Relaxed structures: CsCdAs

The outermost plane of As on both faces of a (100) film of CsCdAs was replaced by P, Sb or Bi. The film has 12 atoms in its cell. They relaxed, at the in-plane lattice that an earlier step gave it.

A (100) film of CsCdAs, about 9 Å thick (on the ordered crystal's own axes), relaxed in PBEsol:
12
Lattice="4.6032 0 0 0 8.6538 0 0 0 19.9048" pbc="T T F"
Cs 0 5.959 6.202
As 0 1.602 6.567
Cd 2.302 0.364 6.706
As 2.302 7.053 8.677
Cd 0 0.073 8.87
Cs 2.302 3.151 8.884
Cs 0 5.503 11.021
Cd 2.302 8.581 11.035
As 0 1.601 11.228
Cd 0 8.29 13.199
As 2.302 7.052 13.338
Cs 2.302 2.694 13.703

A (100) film of CsCdAs, about 9 Å thick (on the ordered crystal's own axes), with P for the outermost As, relaxed in PBEsol:
12
Lattice="4.6032 0 0 0 8.6538 0 0 0 20.5002" pbc="T T F"
Cs 0 6.026 6.512
Cd 2.302 0.406 6.989
P 0 1.5 6.964
As 2.302 7.052 8.969
Cs 2.302 3.144 9.141
Cd 0 0.061 9.188
Cd 2.302 8.593 11.312
Cs 0 5.51 11.36
As 0 1.601 11.531
P 2.302 7.154 13.536
Cd 0 8.248 13.511
Cs 2.302 2.628 13.988

A (100) film of CsCdAs, about 9 Å thick (on the ordered crystal's own axes), with Sb for the outermost As, relaxed in PBEsol:
12
Lattice="4.6032 0 0 0 8.6538 0 0 0 20.5002" pbc="T T F"
Cs 0 5.93 6.433
Sb 0 1.674 6.599
Cd 2.302 0.261 7.062
As 2.302 7.024 9.027
Cd 0 0.07 9.141
Cs 2.302 3.182 9.199
Cs 0 5.472 11.301
Cd 2.302 8.584 11.359
As 0 1.63 11.473
Cd 0 8.393 13.438
Sb 2.302 6.98 13.901
Cs 2.302 2.724 14.067

A (100) film of CsCdAs, about 9 Å thick (on the ordered crystal's own axes), with Bi for the outermost As, relaxed in PBEsol:
12
Lattice="4.6032 0 0 0 8.6538 0 0 0 20.5002" pbc="T T F"
Bi 0 1.664 6.435
Cs 0 5.961 6.411
Cd 2.302 0.211 7.109
Cd 0 0.065 9.122
As 2.302 7.002 9.074
Cs 2.302 3.192 9.172
Cs 0 5.462 11.328
As 0 1.652 11.426
Cd 2.302 8.589 11.378
Cd 0 8.443 13.391
Cs 2.302 2.693 14.089
Bi 2.302 6.989 14.065
